Relaxed crystal structures

Bi6WO12 (R-3), relaxed in r2SCAN+rVV10:
{"group": "R-3", "cell": {"a": 10.357, "c": 9.315}, "sites": [["Bi", "18f", 0.0474, 0.2407, 0.6582], ["W", "3a", 0, 0, 0], ["O", "18f", 0.0423, 0.1704, 0.8835], ["O", "18f", 0.0398, 0.2012, 0.3869]]}
